Relaxed structures: P-6m2 GaSe(0001) on R-3m Bi2GeTe4(0001)

4 cells of GaSe(0001) on 3 of Bi2GeTe4(0001), with [11-20] along [10-10]; the film is strained by −0.2% and −0.2% in the plane and +0.3% along its normal. The learned potential PET-MAD placed the film on the substrate, for up to three pairs of terminations. DFT then relaxed up to 6 Å on each side of the interface, with the rest of the substrate held and the rest of the film rigid, and the same atoms of each slab alone.

The interface (12 Bi, 32 Ga, 6 Ge, 32 Se and 24 Te atoms), relaxed in r2SCAN+rVV10:
106
Lattice="0 7.5043 0 -6.4989 -3.7521 0 0 0 71.68" pbc="T T F"
Te -4.33 -2.5 7.119
Te -6.496 1.252 7.119
Te -2.163 1.252 7.119
Bi -4.327 0.001 8.862
Bi -6.493 3.754 8.862
Bi -2.161 3.754 8.862
Te -6.497 -1.249 10.97
Te -2.164 -1.249 10.97
Te -4.331 2.503 10.97
Ge -4.333 -2.501 12.607
Ge -2.166 1.251 12.607
Ge 0 5.003 12.607
Te -4.333 0 14.254
Te 0 0 14.254
Te -2.166 3.752 14.254
Bi -2.166 -1.251 16.346
Bi -4.333 2.501 16.346
Bi 0 2.501 16.346
Te -4.333 -2.501 18.092
Te -2.166 1.251 18.092
Te 0 5.003 18.092
Te -4.333 0 21.213
Te 0 0 21.213
Te -2.166 3.752 21.213
Bi -2.166 -1.251 22.959
Bi -4.333 2.501 22.959
Bi 0 2.501 22.959
Te -4.333 -2.501 25.052
Te -2.166 1.251 25.052
Te 0 5.003 25.052
Ge -4.333 0 26.699
Ge 0 0 26.699
Ge -2.166 3.752 26.699
Te -6.487 -1.239 28.331
Te -4.341 2.51 28.334
Te -2.17 6.246 28.333
Bi -2.161 1.256 30.416
Bi -4.332 5 30.443
Bi -0.007 5.008 30.439
Te -4.305 0.027 32.157
Te -0.025 0.016 32.18
Te -2.171 3.73 32.181
Se -1.86 1.437 35.649
Se -5.124 -0.446 35.705
Se -5.085 3.31 35.675
Se -1.853 5.212 35.675
Ga -4.015 -2.319 36.846
Ga -0.764 -0.423 36.83
Ga -4.016 1.431 36.837
Ga -0.799 3.314 36.837
Ga -4.015 -2.314 39.282
Ga -0.765 -0.433 39.274
Ga -4.014 1.44 39.278
Ga -0.771 3.315 39.278
Se -5.099 -0.435 40.439
Se -1.85 1.441 40.439
Se -5.099 3.317 40.439
Se -1.85 5.193 40.439
Se -6.182 -2.311 43.719
Se -2.932 -0.435 43.719
Se -6.182 1.441 43.719
Se -2.932 3.317 43.719
Ga -5.099 -0.435 44.881
Ga -1.85 1.441 44.881
Ga -5.099 3.317 44.881
Ga -1.85 5.193 44.881
Ga -5.106 -0.438 47.313
Ga -1.856 1.438 47.313
Ga -5.106 3.314 47.313
Ga -1.856 5.19 47.313
Se -6.189 -2.313 48.476
Se -2.94 -0.437 48.476
Se -6.189 1.439 48.476
Se -2.94 3.315 48.476
Se -5.099 -0.435 51.766
Se -1.849 1.441 51.766
Se -5.099 3.317 51.766
Se -1.849 5.193 51.766
Ga -4.016 -2.312 52.925
Ga -0.767 -0.435 52.925
Ga -4.016 1.44 52.925
Ga -0.767 3.317 52.925
Ga -4.016 -2.312 55.357
Ga -0.767 -0.436 55.357
Ga -4.016 1.44 55.357
Ga -0.767 3.316 55.357
Se -5.099 -0.435 56.517
Se -1.85 1.441 56.517
Se -5.099 3.317 56.517
Se -1.85 5.193 56.517
Se -6.182 -2.311 59.797
Se -2.932 -0.435 59.797
Se -6.182 1.441 59.797
Se -2.932 3.317 59.797
Ga -5.098 -0.436 60.959
Ga -1.849 1.44 60.959
Ga -5.098 3.316 60.959
Ga -1.849 5.192 60.959
Ga -5.105 -0.436 63.398
Ga -1.855 1.44 63.398
Ga -5.105 3.316 63.398
Ga -1.855 5.192 63.398
Se -6.187 -2.311 64.561
Se -2.938 -0.435 64.561
Se -6.187 1.441 64.561
Se -2.938 3.317 64.561

The strained slab of P-6m2 GaSe(0001) alone (32 Ga and 32 Se atoms), relaxed in r2SCAN+rVV10:
64
Lattice="0 7.5043 0 -6.4989 -3.7521 0 0 0 43.2" pbc="T T F"
Se -5.105 -0.436 7.157
Se -1.855 1.441 7.158
Se -5.104 3.317 7.158
Se -1.856 5.192 7.158
Ga -4.023 -2.312 8.321
Ga -0.773 -0.436 8.32
Ga -4.023 1.44 8.32
Ga -0.773 3.315 8.321
Ga -4.016 -2.312 10.759
Ga -0.767 -0.436 10.758
Ga -4.016 1.44 10.758
Ga -0.767 3.316 10.758
Se -5.099 -0.435 11.92
Se -1.85 1.441 11.92
Se -5.099 3.317 11.92
Se -1.85 5.193 11.92
Se -6.182 -2.311 15.201
Se -2.932 -0.435 15.201
Se -6.182 1.441 15.201
Se -2.932 3.317 15.201
Ga -5.099 -0.435 16.363
Ga -1.85 1.441 16.363
Ga -5.099 3.317 16.363
Ga -1.85 5.193 16.363
Ga -5.106 -0.438 18.794
Ga -1.856 1.438 18.794
Ga -5.106 3.314 18.794
Ga -1.856 5.19 18.794
Se -6.189 -2.313 19.957
Se -2.94 -0.437 19.957
Se -6.189 1.439 19.957
Se -2.94 3.315 19.957
Se -5.099 -0.435 23.248
Se -1.849 1.441 23.248
Se -5.099 3.317 23.248
Se -1.849 5.193 23.248
Ga -4.016 -2.312 24.407
Ga -0.767 -0.435 24.407
Ga -4.016 1.44 24.407
Ga -0.767 3.317 24.407
Ga -4.016 -2.312 26.839
Ga -0.767 -0.436 26.839
Ga -4.016 1.44 26.839
Ga -0.767 3.316 26.839
Se -5.099 -0.435 27.998
Se -1.85 1.441 27.998
Se -5.099 3.317 27.998
Se -1.85 5.193 27.998
Se -6.182 -2.311 31.279
Se -2.932 -0.435 31.279
Se -6.182 1.441 31.279
Se -2.932 3.317 31.279
Ga -5.098 -0.436 32.441
Ga -1.849 1.44 32.441
Ga -5.098 3.316 32.441
Ga -1.849 5.192 32.441
Ga -5.105 -0.436 34.88
Ga -1.855 1.44 34.88
Ga -5.105 3.316 34.88
Ga -1.855 5.192 34.88
Se -6.187 -2.311 36.043
Se -2.938 -0.435 36.043
Se -6.187 1.441 36.043
Se -2.938 3.317 36.043

The interface (12 Bi, 32 Ga, 6 Ge, 32 Se and 24 Te atoms), relaxed in r2SCAN+rVV10:
106
Lattice="0 7.5043 0 -6.4989 -3.7521 0 0 0 71.68" pbc="T T F"
Te -4.33 -2.5 7.115
Te -6.496 1.252 7.115
Te -2.163 1.252 7.115
Bi -4.327 0.001 8.858
Bi -6.493 3.754 8.858
Bi -2.161 3.754 8.858
Te -6.497 -1.249 10.966
Te -2.164 -1.249 10.966
Te -4.331 2.503 10.966
Ge -4.333 -2.501 12.603
Ge -2.166 1.251 12.603
Ge 0 5.003 12.603
Te -4.333 0 14.25
Te 0 0 14.25
Te -2.166 3.752 14.25
Bi -2.166 -1.251 16.343
Bi -4.333 2.501 16.343
Bi 0 2.501 16.343
Te -4.333 -2.501 18.088
Te -2.166 1.251 18.088
Te 0 5.003 18.088
Te -4.333 0 21.21
Te 0 0 21.21
Te -2.166 3.752 21.21
Bi -2.166 -1.251 22.956
Bi -4.333 2.501 22.956
Bi 0 2.501 22.956
Te -4.333 -2.501 25.048
Te -2.166 1.251 25.048
Te 0 5.003 25.048
Ge -4.333 0 26.695
Ge 0 0 26.695
Ge -2.166 3.752 26.695
Te -6.489 -1.24 28.332
Te -4.343 2.509 28.331
Te -2.169 6.246 28.331
Bi -2.164 1.254 30.416
Bi -4.334 5 30.442
Bi -0.004 5.005 30.441
Te -4.302 0.02 32.159
Te -0.03 0.017 32.175
Te -2.169 3.736 32.183
Se -1.965 1.549 35.641
Se -5.233 -0.332 35.694
Se -5.196 3.426 35.673
Se -1.965 5.326 35.661
Ga -4.125 -2.203 36.84
Ga -0.875 -0.313 36.824
Ga -4.121 1.543 36.83
Ga -0.908 3.429 36.829
Ga -4.123 -2.198 39.278
Ga -0.875 -0.319 39.266
Ga -4.121 1.554 39.27
Ga -0.88 3.432 39.268
Se -5.207 -0.32 40.431
Se -1.958 1.556 40.431
Se -5.207 3.432 40.431
Se -1.958 5.308 40.431
Se -4.117 -2.194 43.721
Se -0.868 -0.318 43.721
Se -4.117 1.558 43.721
Se -0.868 3.434 43.721
Ga -6.284 -2.195 44.881
Ga -3.034 -0.318 44.881
Ga -6.284 1.557 44.881
Ga -3.034 3.434 44.881
Ga -6.284 -2.195 47.312
Ga -3.035 -0.319 47.312
Ga -6.284 1.557 47.312
Ga -3.035 3.433 47.312
Se -4.118 -2.194 48.472
Se -0.868 -0.318 48.472
Se -4.118 1.558 48.472
Se -0.868 3.434 48.472
Se -5.2 -0.318 51.753
Se -1.951 1.558 51.753
Se -5.2 3.434 51.753
Se -1.951 5.31 51.753
Ga -4.118 -2.195 52.914
Ga -0.868 -0.318 52.914
Ga -4.118 1.558 52.914
Ga -0.868 3.434 52.914
Ga -4.124 -2.197 55.346
Ga -0.875 -0.321 55.346
Ga -4.124 1.555 55.346
Ga -0.875 3.431 55.346
Se -5.207 -0.32 56.509
Se -1.958 1.556 56.509
Se -5.207 3.432 56.509
Se -1.958 5.308 56.509
Se -4.117 -2.194 59.799
Se -0.868 -0.318 59.799
Se -4.117 1.558 59.799
Se -0.868 3.434 59.799
Ga -6.283 -2.195 60.962
Ga -3.034 -0.319 60.962
Ga -6.283 1.557 60.962
Ga -3.034 3.433 60.962
Ga -6.29 -2.196 63.401
Ga -3.041 -0.32 63.401
Ga -6.29 1.556 63.401
Ga -3.041 3.432 63.401
Se -4.123 -2.195 64.564
Se -0.873 -0.318 64.564
Se -4.123 1.558 64.564
Se -0.873 3.434 64.564

The strained slab of P-6m2 GaSe(0001) alone (32 Ga and 32 Se atoms), relaxed in r2SCAN+rVV10:
64
Lattice="0 7.5043 0 -6.4989 -3.7521 0 0 0 43.2" pbc="T T F"
Se -5.213 -0.322 7.151
Se -1.962 1.555 7.152
Se -5.213 3.431 7.151
Se -1.964 5.307 7.151
Ga -4.13 -2.199 8.314
Ga -0.88 -0.321 8.315
Ga -4.131 1.553 8.314
Ga -0.881 3.43 8.316
Ga -4.124 -2.197 10.752
Ga -0.876 -0.322 10.753
Ga -4.124 1.554 10.753
Ga -0.875 3.432 10.754
Se -5.207 -0.32 11.916
Se -1.958 1.556 11.916
Se -5.207 3.432 11.916
Se -1.958 5.308 11.916
Se -4.117 -2.194 15.206
Se -0.868 -0.318 15.206
Se -4.117 1.558 15.206
Se -0.868 3.434 15.206
Ga -6.284 -2.195 16.366
Ga -3.034 -0.318 16.366
Ga -6.284 1.557 16.366
Ga -3.034 3.434 16.366
Ga -6.284 -2.195 18.797
Ga -3.035 -0.319 18.797
Ga -6.284 1.557 18.797
Ga -3.035 3.433 18.797
Se -4.118 -2.194 19.957
Se -0.868 -0.318 19.957
Se -4.118 1.558 19.957
Se -0.868 3.434 19.957
Se -5.2 -0.318 23.238
Se -1.951 1.558 23.238
Se -5.2 3.434 23.238
Se -1.951 5.31 23.238
Ga -4.118 -2.195 24.399
Ga -0.868 -0.318 24.399
Ga -4.118 1.558 24.399
Ga -0.868 3.434 24.399
Ga -4.124 -2.197 26.831
Ga -0.875 -0.321 26.831
Ga -4.124 1.555 26.831
Ga -0.875 3.431 26.831
Se -5.207 -0.32 27.994
Se -1.958 1.556 27.994
Se -5.207 3.432 27.994
Se -1.958 5.308 27.994
Se -4.117 -2.194 31.284
Se -0.868 -0.318 31.284
Se -4.117 1.558 31.284
Se -0.868 3.434 31.284
Ga -6.283 -2.195 32.447
Ga -3.034 -0.319 32.447
Ga -6.283 1.557 32.447
Ga -3.034 3.433 32.447
Ga -6.29 -2.196 34.886
Ga -3.041 -0.32 34.886
Ga -6.29 1.556 34.886
Ga -3.041 3.432 34.886
Se -4.123 -2.195 36.05
Se -0.873 -0.318 36.05
Se -4.123 1.558 36.05
Se -0.873 3.434 36.05
